Relaxed point defects in Fe3Al2Si3 (P-1)

Each is one defect in a periodic cell, named by the atoms that it adds and removes. Nearby atoms may have rearranged, and its site needn't be the most stable one. Unless it was free, the lattice is the bulk crystal's, which may come from another functional.

Fe in place of one Al atom (Al19Fe31Si30, charge -3, atomic moments summing to 2 μB), loosely relaxed in r2SCAN:
80
Lattice="-7.0456 1.8907 -6.7594 -7.9404 -6.2 0.0763 -7.8177 4.2041 6.8513" pbc="T T T"
Al -9.443 -0.243 -6.336
Si -8.143 1.801 -5.981
Fe -5.9 1.622 -5.182
Fe -10.459 1.595 -5.135
Al -11.62 -0.822 -4.902
Si -13.713 -2.349 -4.386
Fe -11.443 -3.291 -3.891
Fe -16.011 -3.315 -3.843
Si -13.772 0.548 -3.686
Si -4.666 0.77 -3.588
Si -9.238 0.738 -3.531
Si -11.532 1.084 -3.076
Si -6.949 1.114 -3.13
Fe -8.086 -1.03 -2.76
Fe -17.213 -1.069 -2.686
Fe -12.611 -1.079 -2.649
Si -10.379 -1.917 -2.271
Si -5.808 -1.898 -2.317
Si -11.555 4.233 -2.298
Si -14.923 -1.952 -2.249
Al -13.769 2.594 -1.801
Al -9.184 2.673 -1.774
Al -12.596 -3.51 -1.734
Al -7.951 -3.386 -1.707
Fe -14.829 0.211 -1.475
Fe -10.249 0.24 -1.491
Fe -5.699 0.25 -1.538
Si -3.46 0.049 -0.73
Si -7.968 -0.057 -0.647
Si -17.153 -0.008 -0.629
Si -12.6 0.008 -0.647
Fe -4.603 -1.869 -0.406
Al -10.103 -4.101 -0.303
Fe -13.803 -1.932 -0.252
Fe -9.264 -1.888 -0.295
Al -6.727 2.038 -0.271
Al -11.281 2.058 -0.286
Fe -14.981 4.231 -0.289
Fe -18.363 -1.93 -0.242
Al -15.844 2.029 -0.247
Fe -7.868 -4.401 0.431
Al -11.518 -2.168 0.449
Fe -4.44 1.807 0.419
Al -12.703 4.007 0.415
Al -16.074 -2.182 0.487
Fe -18.119 1.76 0.517
Fe -13.561 1.789 0.478
Fe -9.007 1.821 0.461
Fe -6.845 -2.26 0.831
Si -5.667 -0.213 0.827
Si -10.222 -0.109 0.839
Si -19.342 -0.146 0.907
Si -14.774 -0.145 0.87
Fe -17.099 -0.355 1.722
Fe -12.539 -0.333 1.69
Fe -8.047 -0.254 1.663
Al -9.014 -2.764 1.921
Al -10.217 3.407 1.914
Al -13.592 -2.796 1.967
Al -14.776 3.379 1.95
Si -7.853 1.861 2.431
Si -11.228 -4.34 2.466
Si -16.993 1.805 2.499
Si -12.421 1.827 2.454
Fe -14.705 0.929 2.934
Fe -10.159 0.964 2.909
Fe -5.568 0.984 2.852
Si -15.862 -1.18 3.348
Si -11.278 -1.184 3.286
Si -13.573 -0.847 3.719
Si -8.983 -0.794 3.695
Si -18.146 -0.859 3.76
Fe -11.354 3.202 4.038
Fe -6.788 3.216 4.029
Si -9.085 2.317 4.503
Al -11.279 0.74 5.046
Fe -16.912 -1.75 5.344
Fe -12.344 -1.698 5.322
Si -14.673 -1.916 6.158
Al -13.389 0.18 6.562

Fe in place of one Al atom (Al19Fe31Si30, charge -2, atomic moments summing to 3.1 μB), relaxed in r2SCAN:
80
Lattice="-7.0456 1.8907 -6.7594 -7.9404 -6.2 0.0763 -7.8177 4.2041 6.8513" pbc="T T T"
Al -9.404 -0.239 -6.32
Si -8.115 1.829 -5.989
Fe -5.898 1.611 -5.171
Fe -10.46 1.605 -5.138
Al -11.576 -0.83 -4.895
Si -13.718 -2.42 -4.339
Fe -11.457 -3.299 -3.884
Fe -16.006 -3.314 -3.846
Si -9.231 0.73 -3.551
Si -4.674 0.736 -3.566
Si -13.793 0.703 -3.546
Si -11.513 1.094 -3.108
Si -6.954 1.114 -3.127
Fe -8.106 -1.041 -2.761
Fe -17.208 -1.073 -2.696
Fe -12.667 -1.058 -2.723
Si -14.941 -1.952 -2.252
Si -5.837 -1.951 -2.289
Si -10.408 -1.93 -2.29
Si -11.562 4.239 -2.303
Al -8.008 -3.458 -1.759
Al -13.766 2.646 -1.763
Al -9.21 2.678 -1.792
Al -12.593 -3.52 -1.733
Fe -14.826 0.201 -1.47
Fe -10.284 0.232 -1.513
Fe -5.75 0.221 -1.534
Si -12.599 0.001 -0.665
Si -8.066 0.042 -0.679
Si -3.458 0.057 -0.744
Si -17.16 -0.009 -0.633
Fe -4.536 -1.887 -0.379
Al -10.1 -4.105 -0.253
Fe -13.807 -1.929 -0.273
Fe -9.313 -1.886 -0.323
Al -6.729 2.05 -0.271
Al -11.294 2.051 -0.285
Fe -14.973 4.243 -0.283
Fe -18.368 -1.935 -0.249
Al -15.84 2.025 -0.241
Fe -6.918 -1.926 -0.107
Fe -9.021 1.816 0.445
Fe -4.455 1.799 0.424
Al -12.699 4.001 0.435
Fe -7.815 -4.351 0.463
Al -16.085 -2.183 0.473
Al -11.532 -2.181 0.476
Fe -18.117 1.753 0.527
Fe -13.562 1.784 0.479
Si -5.672 -0.198 0.828
Si -10.23 -0.12 0.842
Si -19.339 -0.156 0.906
Si -14.773 -0.147 0.868
Fe -17.105 -0.366 1.713
Fe -12.55 -0.343 1.681
Fe -8.035 -0.303 1.68
Al -8.867 -2.695 1.877
Al -10.221 3.397 1.909
Al -13.616 -2.794 1.967
Al -14.767 3.371 1.958
Si -7.87 1.831 2.426
Si -11.219 -4.322 2.457
Si -16.987 1.789 2.497
Si -12.422 1.816 2.459
Fe -14.71 0.925 2.91
Fe -10.156 0.95 2.902
Fe -5.583 0.975 2.86
Si -15.863 -1.203 3.32
Si -11.3 -1.204 3.272
Si -13.58 -0.835 3.726
Si -9.025 -0.828 3.689
Si -18.15 -0.877 3.754
Fe -11.335 3.184 4.036
Fe -6.798 3.212 4.032
Si -9.082 2.325 4.504
Al -11.261 0.722 5.047
Fe -12.347 -1.7 5.323
Fe -16.888 -1.723 5.35
Si -14.66 -1.905 6.166
Al -13.383 0.183 6.59

Fe in place of one Al atom (Al19Fe31Si30, charge -4, atomic moments summing to 0.9 μB), loosely relaxed in r2SCAN:
80
Lattice="-7.0456 1.8907 -6.7594 -7.9404 -6.2 0.0763 -7.8177 4.2041 6.8513" pbc="T T T"
Al -9.441 -0.245 -6.333
Si -8.146 1.799 -5.984
Fe -5.903 1.621 -5.183
Fe -10.454 1.597 -5.141
Al -11.624 -0.817 -4.902
Si -13.717 -2.35 -4.39
Fe -11.443 -3.297 -3.891
Fe -16.012 -3.315 -3.846
Si -13.765 0.55 -3.678
Si -4.667 0.771 -3.589
Si -9.239 0.744 -3.531
Si -11.536 1.082 -3.078
Si -6.95 1.111 -3.136
Fe -8.087 -1.019 -2.758
Fe -17.205 -1.07 -2.683
Fe -12.612 -1.099 -2.657
Si -10.382 -1.91 -2.268
Si -5.809 -1.894 -2.32
Si -11.552 4.237 -2.297
Si -14.922 -1.95 -2.249
Al -13.763 2.594 -1.803
Al -9.179 2.674 -1.772
Al -12.599 -3.509 -1.734
Al -7.954 -3.385 -1.707
Fe -14.834 0.218 -1.472
Fe -10.232 0.247 -1.497
Fe -5.7 0.256 -1.538
Si -3.459 0.05 -0.73
Si -7.969 -0.053 -0.648
Si -17.151 -0.006 -0.625
Si -12.596 0.009 -0.648
Fe -4.603 -1.868 -0.404
Al -10.106 -4.098 -0.308
Fe -13.804 -1.934 -0.252
Fe -9.259 -1.889 -0.293
Al -6.728 2.039 -0.261
Al -11.285 2.058 -0.3
Fe -14.985 4.234 -0.29
Fe -18.357 -1.93 -0.241
Al -15.844 2.031 -0.248
Fe -7.871 -4.402 0.427
Al -11.516 -2.171 0.446
Fe -4.442 1.806 0.419
Al -12.703 4.006 0.41
Al -16.07 -2.18 0.496
Fe -18.122 1.762 0.519
Fe -13.564 1.797 0.469
Fe -9.008 1.824 0.465
Fe -6.852 -2.266 0.834
Si -5.664 -0.213 0.825
Si -10.224 -0.109 0.832
Si -19.345 -0.146 0.908
Si -14.766 -0.141 0.876
Fe -17.103 -0.356 1.727
Fe -12.523 -0.352 1.683
Fe -8.048 -0.261 1.658
Al -9.017 -2.769 1.921
Al -14.774 3.371 1.948
Al -10.221 3.401 1.913
Al -13.591 -2.792 1.972
Si -12.424 1.812 2.447
Si -7.848 1.856 2.432
Si -11.229 -4.339 2.468
Si -16.995 1.806 2.503
Fe -5.554 0.99 2.845
Fe -14.723 0.936 2.948
Fe -10.157 0.96 2.91
Si -11.28 -1.187 3.292
Si -15.859 -1.175 3.357
Si -13.575 -0.845 3.718
Si -8.982 -0.797 3.691
Si -18.148 -0.864 3.758
Fe -11.358 3.2 4.036
Fe -6.796 3.218 4.038
Si -9.082 2.316 4.5
Al -11.276 0.742 5.047
Fe -16.918 -1.75 5.347
Fe -12.344 -1.694 5.332
Si -14.672 -1.915 6.158
Al -13.392 0.184 6.556

Fe in place of one Si atom (Al20Fe31Si29, charge -2, atomic moments summing to 4 μB), loosely relaxed in r2SCAN:
80
Lattice="-7.0456 1.8907 -6.7594 -7.9404 -6.2 0.0763 -7.8177 4.2041 6.8513" pbc="T T T"
Al -9.441 -0.232 -6.349
Si -8.116 1.805 -5.978
Fe -5.872 1.627 -5.217
Fe -10.456 1.611 -5.144
Al -11.544 -0.864 -4.861
Si -13.748 -2.44 -4.322
Fe -16.093 -3.177 -3.954
Fe -11.459 -3.294 -3.897
Si -9.095 0.737 -3.59
Si -4.77 0.713 -3.557
Si -13.767 0.729 -3.506
Si -11.449 1.087 -3.132
Fe -6.942 1.442 -2.898
Fe -17.228 -1.065 -2.68
Fe -12.668 -1.061 -2.715
Fe -8.166 -1.138 -2.73
Si -10.404 -1.942 -2.282
Si -5.842 -1.937 -2.315
Si -11.572 4.231 -2.283
Si -14.947 -1.971 -2.246
Al -12.647 -3.519 -1.774
Al -8.064 -3.494 -1.782
Al -9.178 2.648 -1.79
Al -13.78 2.654 -1.737
Fe -14.826 0.215 -1.465
Fe -10.271 0.232 -1.509
Fe -5.679 0.16 -1.481
Si -8.052 0.056 -0.761
Si -12.6 0.024 -0.662
Si -3.459 0.047 -0.725
Si -17.161 0 -0.631
Fe -13.812 -1.9 -0.26
Fe -9.265 -1.889 -0.302
Fe -4.666 -1.892 -0.33
Al -11.287 2.058 -0.296
Al -6.734 2.071 -0.302
Fe -14.985 4.242 -0.269
Al -10.115 -4.115 -0.217
Fe -18.362 -1.94 -0.245
Al -15.84 2.028 -0.181
Fe -7.827 -4.332 0.444
Al -11.537 -2.152 0.423
Al -6.967 -2.112 0.35
Fe -4.459 1.828 0.422
Al -16.087 -2.18 0.493
Fe -18.129 1.761 0.523
Fe -13.566 1.796 0.5
Fe -9.017 1.808 0.466
Al -12.703 3.991 0.454
Si -10.218 -0.121 0.841
Si -5.638 -0.11 0.839
Si -19.34 -0.169 0.909
Si -14.77 -0.14 0.883
Fe -7.973 -0.312 1.646
Fe -17.118 -0.366 1.715
Fe -12.545 -0.333 1.69
Al -9.027 -2.709 1.916
Al -10.229 3.387 1.916
Al -13.606 -2.783 1.963
Al -14.776 3.495 2.06
Si -7.871 1.839 2.433
Si -11.273 -4.312 2.467
Si -17.003 1.789 2.498
Si -12.424 1.82 2.464
Fe -14.715 0.915 2.933
Fe -10.148 0.946 2.907
Fe -5.592 0.971 2.88
Si -15.887 -1.216 3.321
Si -11.302 -1.19 3.283
Si -18.205 -0.894 3.748
Si -13.592 -0.847 3.725
Si -9.014 -0.815 3.698
Fe -6.804 3.21 4.03
Fe -11.345 3.168 4.064
Si -9.083 2.315 4.515
Al -11.281 0.736 5.054
Fe -12.343 -1.703 5.316
Fe -16.915 -1.726 5.352
Si -14.676 -1.914 6.16
Al -13.367 0.112 6.571

Fe in place of one Si atom (Al20Fe31Si29, charge -4, atomic moments summing to 1.9 μB), loosely relaxed in r2SCAN:
80
Lattice="-7.0456 1.8907 -6.7594 -7.9404 -6.2 0.0763 -7.8177 4.2041 6.8513" pbc="T T T"
Al -9.436 -0.234 -6.333
Si -8.104 1.809 -5.98
Fe -13.788 -4.57 -5.189
Fe -10.447 1.601 -5.141
Al -11.549 -0.872 -4.86
Si -13.766 -2.467 -4.318
Fe -16.112 -3.166 -3.985
Fe -11.461 -3.295 -3.9
Si -9.038 0.775 -3.55
Si -13.759 0.729 -3.5
Si -4.838 0.744 -3.535
Si -11.427 1.074 -3.143
Fe -6.951 1.526 -2.793
Fe -8.172 -1.16 -2.737
Fe -12.666 -1.065 -2.716
Fe -17.227 -1.049 -2.674
Si -10.407 -1.948 -2.285
Si -5.85 -1.934 -2.311
Si -11.56 4.231 -2.29
Si -14.942 -2.01 -2.235
Al -12.671 -3.519 -1.778
Al -8.062 -3.492 -1.784
Al -9.138 2.65 -1.79
Al -13.779 2.654 -1.739
Fe -5.68 0.142 -1.458
Fe -14.824 0.212 -1.467
Fe -10.277 0.222 -1.503
Si -8.042 0.072 -0.788
Si -12.598 0.023 -0.661
Si -3.472 0.041 -0.72
Si -17.158 -0.005 -0.63
Fe -9.268 -1.888 -0.303
Fe -4.662 -1.908 -0.324
Al -11.282 2.058 -0.314
Al -6.74 2.084 -0.328
Fe -14.989 4.237 -0.277
Al -10.117 -4.117 -0.22
Fe -18.358 -1.944 -0.249
Fe -13.809 -1.884 -0.247
Al -15.839 2.027 -0.184
Al -6.968 -2.107 0.336
Fe -7.823 -4.331 0.425
Al -11.536 -2.15 0.422
Fe -4.458 1.83 0.424
Al -16.086 -2.181 0.511
Fe -18.126 1.757 0.523
Fe -13.565 1.8 0.497
Fe -9.022 1.808 0.472
Al -12.7 3.986 0.454
Si -10.214 -0.118 0.844
Si -5.636 -0.11 0.838
Si -19.345 -0.175 0.902
Si -14.767 -0.137 0.883
Fe -7.964 -0.324 1.647
Fe -17.125 -0.369 1.715
Fe -12.541 -0.323 1.696
Al -9.024 -2.724 1.915
Al -10.24 3.375 1.912
Al -13.603 -2.789 1.958
Al -14.769 3.539 2.075
Si -7.872 1.832 2.43
Si -11.253 -4.311 2.457
Si -17.004 1.783 2.499
Si -12.431 1.825 2.467
Fe -14.713 0.908 2.929
Fe -10.153 0.946 2.924
Fe -5.588 0.964 2.885
Si -15.897 -1.211 3.326
Si -11.298 -1.183 3.284
Si -18.235 -0.912 3.735
Si -13.592 -0.856 3.714
Si -9.011 -0.827 3.686
Fe -6.804 3.209 4.022
Fe -11.362 3.178 4.06
Si -9.092 2.313 4.514
Al -11.284 0.735 5.057
Fe -16.925 -1.729 5.343
Fe -12.339 -1.701 5.309
Si -14.677 -1.916 6.146
Al -13.37 0.105 6.574

Fe in place of one Si atom (Al20Fe31Si29, charge -1, atomic moments summing to 5.1 μB), relaxed in r2SCAN:
80
Lattice="-7.0456 1.8907 -6.7594 -7.9404 -6.2 0.0763 -7.8177 4.2041 6.8513" pbc="T T T"
Al -9.443 -0.23 -6.357
Si -8.124 1.804 -5.978
Fe -5.884 1.624 -5.199
Fe -10.461 1.609 -5.145
Al -11.541 -0.859 -4.861
Si -13.741 -2.436 -4.326
Fe -11.453 -3.291 -3.898
Fe -16.088 -3.188 -3.949
Si -9.123 0.744 -3.582
Si -4.751 0.706 -3.566
Si -13.771 0.727 -3.505
Si -11.459 1.095 -3.125
Fe -6.949 1.386 -2.918
Fe -17.226 -1.072 -2.681
Fe -12.668 -1.059 -2.716
Fe -8.145 -1.106 -2.722
Si -14.95 -1.959 -2.251
Si -5.823 -1.954 -2.325
Si -10.406 -1.936 -2.284
Si -11.573 4.232 -2.282
Al -12.632 -3.511 -1.771
Al -8.064 -3.495 -1.785
Al -9.184 2.652 -1.785
Al -13.78 2.655 -1.738
Fe -14.828 0.212 -1.464
Fe -10.276 0.231 -1.507
Fe -5.688 0.161 -1.482
Si -12.605 0.023 -0.664
Si -3.453 0.048 -0.727
Si -8.062 0.059 -0.741
Si -17.162 0.001 -0.632
Fe -13.812 -1.908 -0.265
Fe -9.265 -1.888 -0.312
Fe -4.668 -1.883 -0.333
Al -11.289 2.057 -0.288
Al -6.736 2.066 -0.285
Fe -14.984 4.245 -0.268
Al -10.113 -4.115 -0.216
Fe -18.363 -1.938 -0.244
Al -15.841 2.028 -0.183
Fe -7.827 -4.333 0.446
Al -11.538 -2.153 0.42
Al -6.968 -2.116 0.356
Fe -4.465 1.822 0.415
Al -12.703 3.994 0.449
Al -16.088 -2.179 0.489
Fe -18.128 1.766 0.524
Fe -13.568 1.794 0.499
Fe -9.021 1.808 0.47
Si -10.221 -0.123 0.844
Si -19.334 -0.167 0.91
Si -14.771 -0.143 0.883
Si -5.642 -0.118 0.853
Fe -7.978 -0.314 1.647
Fe -17.113 -0.361 1.715
Fe -12.547 -0.336 1.687
Al -9.032 -2.709 1.913
Al -10.226 3.394 1.918
Al -13.604 -2.779 1.964
Al -14.768 3.477 2.043
Si -7.872 1.841 2.435
Si -11.274 -4.313 2.463
Si -16.995 1.794 2.498
Si -12.417 1.817 2.457
Fe -14.714 0.924 2.932
Fe -10.147 0.948 2.905
Fe -5.594 0.976 2.879
Si -15.885 -1.221 3.317
Si -11.303 -1.196 3.279
Si -13.591 -0.844 3.727
Si -9.017 -0.811 3.701
Si -18.196 -0.885 3.752
Fe -6.804 3.209 4.032
Fe -11.345 3.168 4.066
Si -9.081 2.317 4.515
Al -11.277 0.733 5.052
Fe -12.343 -1.703 5.318
Fe -16.913 -1.723 5.353
Si -14.675 -1.911 6.16
Al -13.365 0.114 6.57

Fe in place of one Si atom (Al20Fe31Si29, charge -3, atomic moments summing to 3 μB), loosely relaxed in r2SCAN:
80
Lattice="-7.0456 1.8907 -6.7594 -7.9404 -6.2 0.0763 -7.8177 4.2041 6.8513" pbc="T T T"
Al -9.439 -0.232 -6.342
Si -8.109 1.808 -5.978
Fe -5.862 1.618 -5.24
Fe -10.452 1.611 -5.146
Al -11.551 -0.87 -4.862
Si -13.765 -2.454 -4.325
Fe -16.109 -3.174 -3.969
Fe -11.467 -3.298 -3.897
Si -4.8 0.716 -3.552
Si -9.072 0.754 -3.581
Si -13.762 0.729 -3.502
Si -11.437 1.079 -3.142
Fe -6.939 1.499 -2.836
Fe -12.667 -1.068 -2.718
Fe -8.162 -1.138 -2.736
Fe -17.234 -1.043 -2.671
Si -10.404 -1.944 -2.286
Si -5.847 -1.935 -2.311
Si -11.564 4.232 -2.286
Si -14.951 -1.982 -2.246
Al -12.659 -3.52 -1.772
Al -8.061 -3.491 -1.783
Al -9.152 2.655 -1.792
Al -13.778 2.654 -1.74
Fe -14.824 0.214 -1.465
Fe -10.265 0.231 -1.51
Fe -5.67 0.152 -1.47
Si -8.041 0.066 -0.764
Si -12.597 0.021 -0.665
Si -3.465 0.045 -0.723
Si -17.16 -0.003 -0.627
Fe -13.814 -1.894 -0.256
Fe -9.265 -1.884 -0.307
Fe -4.664 -1.901 -0.326
Al -11.282 2.058 -0.305
Al -6.74 2.073 -0.303
Fe -14.985 4.241 -0.275
Al -10.113 -4.114 -0.216
Fe -18.36 -1.944 -0.245
Al -15.84 2.027 -0.183
Al -6.969 -2.111 0.341
Fe -7.824 -4.336 0.429
Al -11.536 -2.149 0.42
Fe -4.458 1.829 0.426
Al -16.089 -2.183 0.504
Fe -18.127 1.76 0.527
Fe -13.564 1.795 0.495
Fe -9.022 1.805 0.475
Al -12.699 3.985 0.452
Si -10.217 -0.12 0.845
Si -5.637 -0.111 0.837
Si -19.344 -0.175 0.904
Si -14.77 -0.139 0.882
Fe -17.123 -0.367 1.718
Fe -12.544 -0.326 1.689
Fe -7.97 -0.324 1.653
Al -9.03 -2.719 1.916
Al -10.236 3.378 1.914
Al -13.601 -2.783 1.962
Al -14.77 3.509 2.058
Si -7.873 1.833 2.434
Si -11.259 -4.304 2.464
Si -17.005 1.785 2.501
Si -12.429 1.821 2.466
Fe -14.717 0.913 2.929
Fe -10.153 0.947 2.92
Fe -5.589 0.968 2.88
Si -15.891 -1.214 3.324
Si -11.302 -1.183 3.282
Si -18.219 -0.907 3.741
Si -13.592 -0.851 3.718
Si -9.014 -0.82 3.692
Fe -6.802 3.208 4.027
Fe -11.354 3.171 4.064
Si -9.087 2.314 4.514
Al -11.283 0.736 5.057
Fe -16.919 -1.727 5.348
Fe -12.341 -1.698 5.313
Si -14.674 -1.915 6.152
Al -13.369 0.108 6.574

Si in place of one Fe atom (Al20Fe29Si31, charge +2, atomic moments summing to 2.2 μB), relaxed in r2SCAN:
80
Lattice="-7.0456 1.8907 -6.7594 -7.9404 -6.2 0.0763 -7.8177 4.2041 6.8513" pbc="T T T"
Al -9.453 -0.244 -6.384
Si -6.292 1.593 -5.298
Al -11.502 -0.821 -4.852
Si -13.647 -2.356 -4.316
Fe -15.965 -3.372 -3.862
Fe -11.416 -3.273 -3.895
Si -4.688 0.807 -3.658
Si -9.25 0.696 -3.574
Si -13.775 0.694 -3.541
Si -11.511 1.122 -3.064
Si -7.019 1.087 -3
Fe -17.205 -1.093 -2.693
Fe -12.641 -1.041 -2.706
Fe -8.086 -1.04 -2.745
Si -10.371 -1.913 -2.277
Si -5.814 -1.905 -2.307
Si -11.537 4.212 -2.305
Si -14.935 -1.951 -2.248
Al -12.605 -3.498 -1.775
Al -7.981 -3.48 -1.77
Al -13.757 2.643 -1.77
Al -9.192 2.66 -1.79
Fe -14.808 0.215 -1.478
Fe -10.258 0.231 -1.499
Fe -5.69 0.262 -1.543
Fe -19.408 0.167 -1.408
Si -3.509 0.057 -0.757
Si -12.588 0.012 -0.659
Si -8.03 0.032 -0.685
Si -17.13 -0.008 -0.644
Al -10.13 -4.036 -0.413
Fe -13.786 -1.912 -0.281
Fe -9.22 -1.891 -0.311
Fe -4.683 -1.889 -0.341
Al -15.832 2.043 -0.274
Al -11.264 2.034 -0.258
Al -6.711 2.072 -0.28
Fe -18.329 -1.947 -0.246
Fe -14.967 4.32 -0.204
Al -6.954 -2.157 0.421
Fe -4.429 1.834 0.404
Al -12.664 4.011 0.35
Fe -7.799 -4.438 0.498
Al -16.058 -2.184 0.478
Al -11.513 -2.153 0.454
Fe -18.091 1.767 0.514
Fe -13.552 1.802 0.481
Fe -8.996 1.806 0.456
Si -1.414 0.043 0.691
Si -10.196 -0.126 0.849
Si -5.661 -0.102 0.79
Si -19.183 -0.183 0.933
Si -14.753 -0.14 0.867
Fe -7.972 -0.317 1.643
Fe -3.464 -0.303 1.613
Fe -17.045 -0.349 1.718
Fe -12.528 -0.333 1.689
Al -9.057 -2.788 1.913
Al -10.205 3.398 1.917
Al -13.591 -2.783 1.959
Al -14.803 3.236 1.972
Si -7.86 1.831 2.423
Si -11.239 -4.338 2.452
Si -16.97 1.791 2.504
Si -12.413 1.822 2.456
Fe -5.582 0.976 2.848
Fe -14.695 0.917 2.929
Fe -10.144 0.952 2.897
Si -15.836 -1.231 3.309
Si -11.282 -1.212 3.283
Si -18.138 -0.867 3.743
Si -13.555 -0.833 3.723
Si -9.004 -0.816 3.686
Fe -11.347 3.213 4.04
Fe -6.796 3.174 4.02
Si -9.081 2.326 4.508
Al -11.284 0.754 5.038
Fe -16.893 -1.723 5.355
Si -14.655 -1.865 6.022
Al -13.323 0.105 6.616

Si in place of one Fe atom (Al20Fe29Si31, charge +4), relaxed in r2SCAN:
80
Lattice="-7.0456 1.8907 -6.7594 -7.9404 -6.2 0.0763 -7.8177 4.2041 6.8513" pbc="T T T"
Al -9.454 -0.244 -6.39
Si -6.325 1.592 -5.276
Fe -10.509 1.587 -5.147
Al -11.503 -0.817 -4.856
Si -13.657 -2.354 -4.318
Fe -15.969 -3.4 -3.864
Fe -11.44 -3.293 -3.912
Si -13.779 0.677 -3.552
Si -9.272 0.666 -3.584
Si -4.701 0.816 -3.611
Si -11.522 1.122 -3.057
Si -7.06 1.069 -2.963
Fe -17.206 -1.109 -2.687
Fe -12.644 -1.052 -2.716
Fe -8.095 -1.05 -2.743
Si -10.382 -1.923 -2.278
Si -5.821 -1.928 -2.315
Si -11.534 4.201 -2.312
Si -14.938 -1.96 -2.246
Al -12.606 -3.487 -1.766
Al -7.992 -3.491 -1.775
Al -13.767 2.627 -1.78
Al -9.202 2.644 -1.789
Fe -5.686 0.239 -1.551
Fe -14.816 0.21 -1.478
Fe -10.266 0.221 -1.501
Fe -19.409 0.15 -1.403
Si -3.507 0.063 -0.76
Si -12.593 0.002 -0.662
Si -8.043 0.026 -0.679
Si -17.126 -0.009 -0.648
Al -10.135 -4.033 -0.413
Fe -4.688 -1.88 -0.352
Fe -13.791 -1.917 -0.283
Fe -9.226 -1.895 -0.314
Al -15.832 2.041 -0.271
Al -11.266 2.021 -0.252
Al -6.715 2.063 -0.27
Fe -18.34 -1.948 -0.237
Fe -14.956 4.331 -0.189
Al -12.67 3.997 0.316
Al -6.962 -2.157 0.411
Fe -4.435 1.826 0.4
Fe -7.797 -4.441 0.501
Al -16.061 -2.192 0.474
Al -11.52 -2.156 0.456
Fe -18.094 1.775 0.508
Fe -13.556 1.799 0.479
Fe -9.002 1.803 0.459
Si -1.427 0.049 0.685
Si -5.664 -0.102 0.796
Si -19.153 -0.172 0.915
Si -14.752 -0.148 0.869
Si -10.2 -0.132 0.854
Fe -7.972 -0.317 1.642
Fe -17.047 -0.35 1.718
Fe -12.534 -0.339 1.694
Al -9.057 -2.787 1.914
Al -10.204 3.388 1.927
Al -13.599 -2.782 1.963
Al -14.802 3.222 1.977
Si -11.245 -4.336 2.447
Si -7.866 1.829 2.427
Si -16.97 1.785 2.499
Si -12.419 1.817 2.455
Fe -5.58 0.977 2.849
Fe -14.701 0.912 2.928
Fe -10.15 0.956 2.901
Si -15.836 -1.24 3.305
Si -11.281 -1.224 3.274
Si -18.14 -0.87 3.743
Si -13.555 -0.833 3.727
Si -9.004 -0.808 3.688
Fe -11.378 3.215 4.043
Fe -6.806 3.163 4.032
Si -9.086 2.324 4.51
Al -11.284 0.751 5.03
Fe -16.896 -1.727 5.353
Si -14.667 -1.852 6.01
Al -13.324 0.105 6.608

Si in place of one Fe atom (Al20Fe29Si31, charge +1, atomic moments summing to 1.1 μB), relaxed in r2SCAN:
80
Lattice="-7.0456 1.8907 -6.7594 -7.9404 -6.2 0.0763 -7.8177 4.2041 6.8513" pbc="T T T"
Al -9.457 -0.25 -6.382
Si -6.224 1.579 -5.328
Fe -10.499 1.591 -5.143
Al -11.504 -0.83 -4.846
Si -13.647 -2.368 -4.309
Fe -16 -3.364 -3.858
Fe -11.408 -3.263 -3.863
Si -9.241 0.706 -3.564
Si -4.68 0.821 -3.649
Si -13.778 0.697 -3.535
Si -11.512 1.116 -3.066
Si -6.996 1.099 -3.034
Fe -17.204 -1.086 -2.696
Fe -12.648 -1.036 -2.701
Fe -8.071 -1.025 -2.742
Si -14.941 -1.951 -2.251
Si -10.365 -1.91 -2.275
Si -5.81 -1.898 -2.306
Si -11.544 4.214 -2.303
Al -12.603 -3.495 -1.766
Al -7.979 -3.48 -1.766
Al -13.764 2.645 -1.769
Al -9.194 2.663 -1.789
Fe -14.813 0.214 -1.476
Fe -10.257 0.232 -1.498
Fe -5.702 0.269 -1.533
Fe -19.395 0.168 -1.428
Si -3.508 0.055 -0.758
Si -12.589 0.014 -0.66
Si -8.024 0.036 -0.685
Si -17.139 -0.01 -0.638
Al -10.124 -4.044 -0.403
Fe -18.322 -1.95 -0.264
Fe -13.789 -1.912 -0.28
Fe -9.22 -1.89 -0.31
Fe -4.681 -1.889 -0.332
Al -15.838 2.04 -0.274
Al -11.265 2.038 -0.259
Al -6.714 2.074 -0.282
Fe -14.98 4.311 -0.209
Al -12.66 4.019 0.335
Al -6.953 -2.159 0.426
Fe -4.429 1.833 0.407
Fe -7.792 -4.449 0.5
Al -16.062 -2.18 0.477
Al -11.512 -2.153 0.455
Fe -18.097 1.757 0.522
Fe -13.553 1.802 0.481
Fe -8.995 1.806 0.455
Si -1.385 0.025 0.699
Si -10.196 -0.123 0.848
Si -5.662 -0.103 0.791
Si -19.234 -0.198 0.941
Si -14.758 -0.138 0.868
Fe -7.975 -0.319 1.647
Fe -17.057 -0.352 1.717
Fe -12.526 -0.333 1.683
Al -9.053 -2.794 1.914
Al -10.215 3.407 1.903
Al -13.595 -2.783 1.957
Al -14.805 3.24 1.967
Si -7.863 1.831 2.422
Si -11.241 -4.33 2.454
Si -16.977 1.79 2.514
Si -12.413 1.825 2.453
Fe -5.584 0.974 2.848
Fe -14.698 0.917 2.932
Fe -10.144 0.951 2.896
Si -15.838 -1.227 3.306
Si -11.285 -1.208 3.279
Si -18.136 -0.868 3.743
Si -13.556 -0.833 3.72
Si -9.009 -0.821 3.685
Fe -11.345 3.214 4.032
Fe -6.801 3.178 4.012
Si -9.083 2.319 4.507
Al -11.286 0.746 5.041
Fe -16.891 -1.729 5.353
Si -14.644 -1.874 6.017
Al -13.322 0.099 6.613
